Relaxed structures: R-3m PtCoO2(0001) on Pm-3m Ti3AlC(111)

13 cells of PtCoO2(0001) on 3 of Ti3AlC(111), with [7-5-20] along [1-21]; the film is strained by +0.5% and +0.5% in the plane and +0.0% along its normal. The learned potential PET-MAD placed the film on the substrate, for up to three pairs of terminations. DFT then relaxed up to 6 Å on each side of the interface, with the rest of the substrate held and the rest of the film rigid, and the same atoms of each slab alone.

The interface (15 Al, 15 C, 26 Co, 52 O, 26 Pt and 45 Ti atoms), relaxed in r2SCAN+rVV10:
179
Lattice="0 10.1972 0 -8.831 -5.0986 0 0 0 35.84" pbc="T T F"
C -5.886 0 6.658
C -8.829 5.098 6.658
C -2.942 5.098 6.658
Ti -7.383 -4.263 7.648
Ti -5.885 -1.671 7.647
Ti -4.439 0.835 7.648
Ti -8.829 3.427 7.647
Ti -2.942 3.427 7.647
Ti -1.496 5.934 7.648
Ti -7.332 0.836 7.651
Ti -1.444 0.836 7.651
Ti -4.388 5.935 7.651
Al -8.827 -1.698 7.8
Al -5.883 3.4 7.8
Al -2.939 8.499 7.8
C -5.887 -3.399 8.871
C -2.943 1.7 8.871
C 0 6.798 8.871
Al -8.829 -5.096 10.109
Ti -7.355 -2.549 10.107
Ti -8.827 0.003 10.105
Al -5.886 0.003 10.109
Ti -2.94 0.003 10.105
Ti -7.359 2.548 10.103
Ti -4.411 2.55 10.107
Ti -1.472 2.548 10.103
Ti -5.883 5.102 10.105
Al -2.942 5.101 10.109
Ti -4.415 7.647 10.103
Ti -1.467 7.648 10.107
C -2.944 -1.699 11.303
C -5.887 3.399 11.303
C 0 3.399 11.303
Al -5.887 -3.399 12.492
Ti -7.359 -0.85 12.492
Ti -4.415 -0.85 12.492
Ti -1.472 -0.85 12.492
Ti -5.887 1.7 12.492
Al -2.944 1.7 12.492
Ti 0 1.699 12.492
Ti -7.359 4.249 12.492
Ti -4.415 4.249 12.492
Ti -1.472 4.249 12.492
Ti -2.944 6.798 12.492
Al 0 6.798 12.492
C -8.824 -5.095 13.7
C -5.89 -0.01 13.699
C -2.952 5.106 13.699
Al -2.972 -1.682 14.926
Ti -1.468 0.799 14.93
Ti -7.39 0.867 14.861
Ti -4.472 0.872 14.933
Al -5.866 3.41 14.917
Ti -2.914 3.438 14.932
Al -0.01 3.371 14.924
Ti -4.385 6.003 14.938
Ti -1.454 5.969 14.871
Ti -0.016 8.467 14.867
Ti -5.965 -1.69 14.951
Ti -7.34 5.887 14.95
C -2.945 1.705 16.053
C -0.002 6.797 16.111
C -5.889 -3.397 16.158
Al -6.028 0.045 17.276
Ti -3.066 0.029 17.287
Ti -1.455 2.432 17.311
Ti -7.326 2.519 17.262
Ti -4.326 2.639 17.297
Al -8.797 4.946 17.288
Ti -5.627 5.11 17.346
Ti -0.034 5.093 17.28
Al -2.833 5.222 17.287
Ti -1.462 7.692 17.275
Ti -7.485 -2.791 17.366
Ti -4.569 -2.322 17.371
Pt -4.798 -0.3 19.33
Pt -7.551 0.585 19.328
Pt -0.29 1.075 19.339
Pt -8.484 3.313 19.328
Pt -0.778 3.707 19.349
Pt -3.695 4.287 19.333
Pt -1.512 6.276 19.335
Pt -6.73 -2.087 19.443
Pt -2.243 -1.143 19.351
Pt -2.955 1.692 19.355
Pt -5.763 2.567 19.352
Pt -6.591 5.377 19.438
Pt -4.235 6.858 19.431
O -2.251 -1.053 21.538
O -4.955 -0.26 21.527
O -7.671 0.521 21.524
O -0.224 0.92 21.53
O -2.93 1.698 21.54
O -5.65 2.487 21.537
O -8.371 3.271 21.526
O -0.885 3.657 21.537
O -3.607 4.429 21.529
O -1.567 6.393 21.526
O -6.999 -2.219 21.579
O -6.334 5.228 21.578
O -4.282 7.178 21.572
Co -8.594 -2.616 22.502
Co -3.831 -1.439 22.498
Co -6.547 -0.65 22.501
Co -1.8 0.519 22.491
Co -4.514 1.307 22.49
Co -7.233 2.092 22.487
Co -2.474 3.264 22.491
Co -5.192 4.046 22.5
Co -7.919 4.833 22.501
Co -0.432 5.226 22.488
Co -3.149 6.004 22.499
Co -5.872 6.795 22.522
Co -1.118 7.968 22.488
O -7.465 -3.796 23.467
O -5.415 -1.825 23.467
O -8.134 -1.044 23.461
O -3.382 0.13 23.457
O -6.098 0.922 23.456
O -8.814 1.696 23.454
O -1.347 2.087 23.458
O -4.058 2.872 23.458
O -6.783 3.657 23.461
O -2.013 4.829 23.457
O -4.732 5.611 23.466
O -2.699 7.576 23.46
O -0.674 9.536 23.457
Pt -7.453 -3.795 25.46
Pt -5.415 -1.834 25.46
Pt -8.133 -1.049 25.46
Pt -3.377 0.127 25.46
Pt -6.095 0.912 25.46
Pt -8.812 1.696 25.46
Pt -1.34 2.088 25.46
Pt -4.057 2.873 25.46
Pt -6.774 3.657 25.46
Pt -2.019 4.834 25.46
Pt -4.736 5.618 25.46
Pt -2.698 7.579 25.46
Pt -0.66 9.54 25.46
O -7.447 -3.796 27.432
O -5.409 -1.835 27.432
O -8.126 -1.05 27.432
O -3.371 0.126 27.432
O -6.088 0.911 27.432
O -8.805 1.695 27.432
O -1.333 2.087 27.432
O -4.05 2.872 27.432
O -6.768 3.656 27.432
O -2.012 4.833 27.432
O -4.729 5.617 27.432
O -2.692 7.578 27.432
O -0.654 9.539 27.432
Co -6.995 -2.228 28.425
Co -2.24 -1.051 28.425
Co -4.957 -0.267 28.425
Co -7.675 0.518 28.425
Co -0.202 0.91 28.425
Co -2.92 1.694 28.425
Co -5.637 2.479 28.425
Co -8.354 3.263 28.425
Co -0.882 3.655 28.425
Co -3.599 4.44 28.425
Co -6.316 5.224 28.425
Co -1.561 6.401 28.425
Co -4.278 7.185 28.425
O -8.581 -2.621 29.29
O -3.825 -1.444 29.29
O -6.543 -0.66 29.29
O -1.788 0.517 29.29
O -4.505 1.301 29.29
O -7.222 2.085 29.29
O -2.467 3.262 29.29
O -5.184 4.046 29.29
O -7.901 4.831 29.29
O -0.429 5.223 29.29
O -3.146 6.007 29.29
O -5.863 6.792 29.29
O -1.108 7.968 29.29

The strained slab of R-3m PtCoO2(0001) alone (26 Co, 52 O and 26 Pt atoms), relaxed in r2SCAN+rVV10:
104
Lattice="0 10.1972 0 -8.831 -5.0986 0 0 0 23.04" pbc="T T F"
Pt -7.035 -2.221 6.635
Pt -2.28 -1.044 6.635
Pt -4.997 -0.26 6.635
Pt -7.715 0.525 6.635
Pt -0.242 0.917 6.635
Pt -2.959 1.701 6.635
Pt -5.677 2.486 6.635
Pt -8.394 3.27 6.635
Pt -0.921 3.662 6.635
Pt -3.639 4.447 6.635
Pt -6.356 5.231 6.635
Pt -1.601 6.408 6.635
Pt -4.318 7.192 6.635
O -7.022 -2.221 8.673
O -2.267 -1.045 8.673
O -4.984 -0.26 8.673
O -7.702 0.524 8.673
O -0.229 0.916 8.673
O -2.947 1.7 8.673
O -5.664 2.485 8.673
O -8.381 3.269 8.673
O -0.909 3.662 8.673
O -3.626 4.446 8.673
O -6.343 5.23 8.673
O -1.588 6.407 8.673
O -4.305 7.191 8.673
Co -5.89 -3.398 9.633
Co -8.607 -2.614 9.633
Co -3.852 -1.437 9.633
Co -6.569 -0.653 9.633
Co -1.814 0.524 9.633
Co -4.532 1.308 9.633
Co -7.249 2.093 9.633
Co -2.494 3.269 9.633
Co -5.211 4.053 9.633
Co -7.928 4.838 9.633
Co -0.456 5.23 9.633
Co -3.173 6.015 9.633
Co -1.135 7.976 9.633
O -7.474 -3.79 10.599
O -5.437 -1.829 10.599
O -8.154 -1.045 10.599
O -3.399 0.132 10.599
O -6.116 0.916 10.599
O -1.361 2.093 10.599
O -4.078 2.877 10.599
O -6.795 3.661 10.599
O -2.04 4.838 10.599
O -4.757 5.622 10.599
O -0.002 6.799 10.599
O -2.719 7.583 10.599
O -0.681 9.544 10.599
Pt -7.474 -3.794 12.602
Pt -5.437 -1.833 12.602
Pt -8.154 -1.049 12.602
Pt -3.399 0.128 12.602
Pt -6.116 0.913 12.602
Pt -1.361 2.089 12.602
Pt -4.078 2.873 12.602
Pt -6.795 3.658 12.602
Pt -2.04 4.835 12.602
Pt -4.757 5.619 12.602
Pt -0.002 6.796 12.602
Pt -2.719 7.58 12.602
Pt -0.681 9.541 12.602
O -7.468 -3.795 14.574
O -5.43 -1.834 14.574
O -8.147 -1.049 14.574
O -3.392 0.127 14.574
O -6.109 0.912 14.574
O -8.826 1.696 14.574
O -1.354 2.088 14.574
O -4.071 2.873 14.574
O -6.789 3.657 14.574
O -2.033 4.834 14.574
O -4.751 5.618 14.574
O -2.713 7.579 14.574
O -0.675 9.54 14.574
Co -7.016 -2.227 15.566
Co -2.261 -1.05 15.566
Co -4.979 -0.266 15.566
Co -7.696 0.518 15.566
Co -0.224 0.911 15.566
Co -2.941 1.695 15.566
Co -5.658 2.479 15.566
Co -8.375 3.264 15.566
Co -0.903 3.656 15.566
Co -3.62 4.44 15.566
Co -6.337 5.225 15.566
Co -1.582 6.401 15.566
Co -4.299 7.186 15.566
O -8.602 -2.62 16.432
O -3.847 -1.444 16.432
O -6.564 -0.659 16.432
O -1.809 0.517 16.432
O -4.526 1.302 16.432
O -7.243 2.086 16.432
O -2.488 3.263 16.432
O -5.205 4.047 16.432
O -7.922 4.832 16.432
O -0.45 5.224 16.432
O -3.167 6.008 16.432
O -5.885 6.793 16.432
O -1.129 7.969 16.432

The interface (15 Al, 15 C, 26 Co, 52 O, 26 Pt and 45 Ti atoms), relaxed in r2SCAN+rVV10:
179
Lattice="0 10.1972 0 -8.831 -5.0986 0 0 0 35.84" pbc="T T F"
Al -5.882 -3.396 7.045
Al -8.826 1.703 7.045
Al -2.938 1.703 7.045
Ti -8.829 -3.366 7.204
Ti -7.383 -0.862 7.201
Ti -4.383 -0.862 7.207
Ti -1.496 -0.862 7.201
Ti -5.885 1.733 7.204
Ti -7.327 4.237 7.207
Ti -4.439 4.236 7.201
Ti -1.44 4.237 7.207
Ti -2.942 6.831 7.204
C -5.887 0.001 8.318
C 0 0.001 8.318
C -2.944 5.099 8.318
Ti -7.356 -4.245 9.527
Al -8.827 -1.695 9.501
Ti -5.884 -1.702 9.529
Al -2.94 -1.695 9.501
Ti -7.359 0.854 9.53
Ti -4.413 0.854 9.527
Ti -1.472 0.854 9.53
Ti -8.827 3.397 9.529
Al -5.884 3.404 9.501
Ti -2.94 3.397 9.529
Ti -4.416 5.952 9.53
Ti -1.469 5.953 9.527
C -5.888 -3.399 10.717
C -2.944 1.699 10.717
C 0 6.798 10.717
Ti -7.359 -2.549 11.901
Ti -4.415 -2.549 11.901
Al -5.887 0 11.901
Ti -2.944 0 11.901
Al 0 0 11.901
Ti -7.359 2.549 11.901
Ti -4.415 2.549 11.901
Ti -1.472 2.549 11.901
Ti -5.887 5.099 11.901
Al -2.944 5.099 11.901
Ti 0 5.099 11.901
Ti -1.472 7.648 11.901
C -5.894 3.391 13.106
C -0.004 3.409 13.107
C -2.932 8.496 13.107
Al -5.889 -3.394 14.216
Ti -4.383 -0.868 14.34
Ti -7.331 -0.818 14.269
Al -2.943 1.701 14.306
Ti -0.009 1.732 14.337
Ti -4.442 4.23 14.333
Ti -7.401 4.261 14.265
Ti -2.927 6.756 14.264
Ti -5.907 1.72 14.355
Ti -1.445 4.261 14.355
Ti -1.478 9.321 14.358
Al -8.829 1.701 14.477
C -5.844 0.004 15.502
C -0.021 0.036 15.508
C -2.966 5.062 15.506
Ti -7.216 5.855 16.543
Ti -4.408 6.127 16.537
Ti -6.041 -1.762 16.561
Al -2.99 -1.631 16.734
Ti -4.471 0.941 16.746
Al -0.03 3.338 16.734
Al -5.804 3.401 16.735
Ti -7.3 0.617 16.839
Ti -1.514 0.75 16.761
Ti -2.825 3.412 16.758
Ti -1.714 6.034 16.844
Ti -8.636 3.572 16.853
C 0 6.802 16.886
C -5.883 6.792 17.916
C -2.935 1.702 18.195
Pt -3.415 -0.138 18.819
Pt -1.105 2.223 18.816
Pt -4.3 3.028 18.821
Pt -7.96 -0.963 18.894
Pt -5.974 0.94 18.92
Pt -6.951 3.766 18.895
Pt -2.049 4.715 18.917
Pt -2.714 7.401 18.898
Pt -0.78 9.625 18.921
Pt -8.808 1.698 18.971
Pt -7.43 -3.769 19.059
Pt -5.412 -1.894 19.073
Pt -4.784 5.64 19.06
O -8.126 -1.041 21.091
O -3.388 0.107 21.067
O -6.088 0.919 21.102
O -8.815 1.697 21.063
O -1.325 2.096 21.064
O -4.079 2.887 21.066
O -6.792 3.662 21.09
O -2.022 4.821 21.101
O -2.701 7.567 21.093
O -0.68 9.546 21.103
O -7.491 -3.791 21.159
O -5.401 -1.808 21.164
O -4.728 5.59 21.159
Co -2.254 -1.054 22.047
Co -7.68 0.523 22.048
Co -2.93 1.697 22.01
Co -5.65 2.486 22.046
Co -8.369 3.268 22.047
Co -0.886 3.657 22.044
Co -1.569 6.397 22.048
Co -7.01 -2.215 22.08
Co -4.956 -0.248 22.072
Co -0.233 0.914 22.069
Co -3.6 4.424 22.069
Co -6.334 5.217 22.078
Co -4.276 7.184 22.081
O -8.597 -2.613 23.024
O -3.828 -1.439 23.025
O -6.552 -0.64 23.026
O -1.82 0.522 23.01
O -4.501 1.323 23.01
O -7.235 2.092 23.013
O -2.467 3.245 23.009
O -5.195 4.042 23.024
O -7.926 4.827 23.025
O -0.434 5.227 23.013
O -3.141 6.001 23.026
O -5.873 6.794 23.033
O -1.119 7.968 23.014
Pt -8.587 -2.618 25.02
Pt -3.832 -1.441 25.02
Pt -6.549 -0.657 25.02
Pt -1.794 0.52 25.02
Pt -4.511 1.304 25.02
Pt -7.228 2.089 25.02
Pt -2.473 3.265 25.02
Pt -5.191 4.05 25.02
Pt -7.908 4.834 25.02
Pt -0.435 5.226 25.02
Pt -3.153 6.011 25.02
Pt -5.87 6.795 25.02
Pt -1.115 7.971 25.02
O -8.58 -2.619 26.992
O -3.825 -1.442 26.992
O -6.542 -0.658 26.992
O -1.787 0.519 26.992
O -4.505 1.303 26.992
O -7.222 2.088 26.992
O -2.467 3.264 26.992
O -5.184 4.048 26.992
O -7.901 4.833 26.992
O -0.429 5.225 26.992
O -3.146 6.01 26.992
O -5.863 6.794 26.992
O -1.108 7.97 26.992
Co -7.45 -3.796 27.984
Co -5.412 -1.835 27.984
Co -8.129 -1.051 27.984
Co -3.374 0.126 27.984
Co -6.091 0.91 27.984
Co -8.808 1.694 27.984
Co -1.336 2.087 27.984
Co -4.053 2.871 27.984
Co -6.771 3.655 27.984
Co -2.015 4.832 27.984
Co -4.733 5.616 27.984
Co -2.695 7.577 27.984
Co -0.657 9.538 27.984
O -6.997 -2.229 28.85
O -2.242 -1.052 28.85
O -4.959 -0.268 28.85
O -7.676 0.517 28.85
O -0.204 0.909 28.85
O -2.921 1.693 28.85
O -5.638 2.478 28.85
O -8.356 3.262 28.85
O -0.883 3.654 28.85
O -3.6 4.439 28.85
O -6.318 5.223 28.85
O -1.563 6.4 28.85
O -4.28 7.184 28.85
